Relaxed structures: InAs/Al0.0625Ga0.9375Sb on AlSb(001)

Each layer is strained to the substrate's lattice, and an alloy is one quasirandom cell.

A superlattice of the two layers (Al2As24Ga22In24Sb24), relaxed in r2SCAN:
96
Lattice="8.7186 0 0 0 8.7186 0 0 0 36.2009" pbc="T T T"
In 0 0 0.745
In 4.359 0 0.746
In 0 4.359 0.745
In 4.359 4.359 0.752
As 2.179 0 2.248
As 6.539 0 2.248
As 2.178 4.359 2.25
As 6.541 4.359 2.25
In 2.179 2.179 3.752
In 6.539 2.179 3.752
In 2.179 6.539 3.752
In 6.539 6.539 3.752
As 4.359 2.18 5.25
As 4.359 6.539 5.25
As 0 2.179 5.25
As 0 6.539 5.25
In 4.359 0 6.75
In 0 4.359 6.75
In 4.359 4.359 6.749
In 0 0 6.75
As 2.18 0 8.248
As 6.539 0 8.248
As 2.18 4.359 8.248
As 6.539 4.359 8.248
In 2.18 2.18 9.747
In 6.539 2.18 9.747
In 2.18 6.539 9.747
In 6.539 6.539 9.747
As 0 2.18 11.246
As 4.359 2.179 11.246
As 0 6.539 11.246
As 4.359 6.539 11.246
In 0 0 12.746
In 4.359 0 12.747
In 0 4.359 12.746
In 4.359 4.359 12.745
As 2.179 0 14.247
As 6.539 0 14.247
As 2.181 4.359 14.244
As 6.538 4.359 14.244
In 2.181 2.182 15.744
In 6.537 2.182 15.744
In 2.181 6.537 15.744
In 6.537 6.537 15.744
As 0 2.184 17.259
As 4.359 2.179 17.261
As 0 6.535 17.259
As 4.359 6.54 17.261
Al 0 0 18.525
Ga 4.359 0 18.564
Ga 0 4.359 18.562
Ga 4.359 4.359 18.558
Sb 2.177 0 20.063
Sb 6.542 0 20.063
Sb 2.181 4.359 20.068
Sb 6.538 4.359 20.068
Ga 2.181 2.177 21.576
Ga 6.537 2.177 21.576
Ga 2.181 6.541 21.576
Ga 6.537 6.541 21.576
Sb 0 2.179 23.09
Sb 4.359 2.18 23.091
Sb 0 6.539 23.09
Sb 4.359 6.538 23.091
Ga 0 0 24.605
Ga 4.359 0 24.605
Ga 0 4.359 24.604
Ga 4.359 4.359 24.602
Sb 2.18 0 26.122
Sb 6.539 0 26.122
Sb 2.183 4.359 26.117
Sb 6.536 4.359 26.117
Ga 2.182 2.183 27.636
Ga 6.537 2.183 27.636
Ga 2.182 6.536 27.636
Ga 6.537 6.536 27.636
Sb 0 2.188 29.148
Sb 0 6.53 29.148
Sb 4.359 2.18 29.156
Sb 4.359 6.539 29.156
Al 0 0 30.672
Ga 4.359 0 30.676
Ga 0 4.359 30.673
Ga 4.359 4.359 30.674
Sb 2.188 0 32.195
Sb 6.531 0 32.195
Sb 2.18 4.359 32.189
Sb 6.539 4.359 32.189
Ga 2.183 2.182 33.711
Ga 6.536 2.182 33.711
Ga 2.183 6.537 33.711
Ga 6.536 6.537 33.711
Sb 0 2.18 35.209
Sb 4.359 2.183 35.215
Sb 0 6.539 35.209
Sb 4.359 6.536 35.215
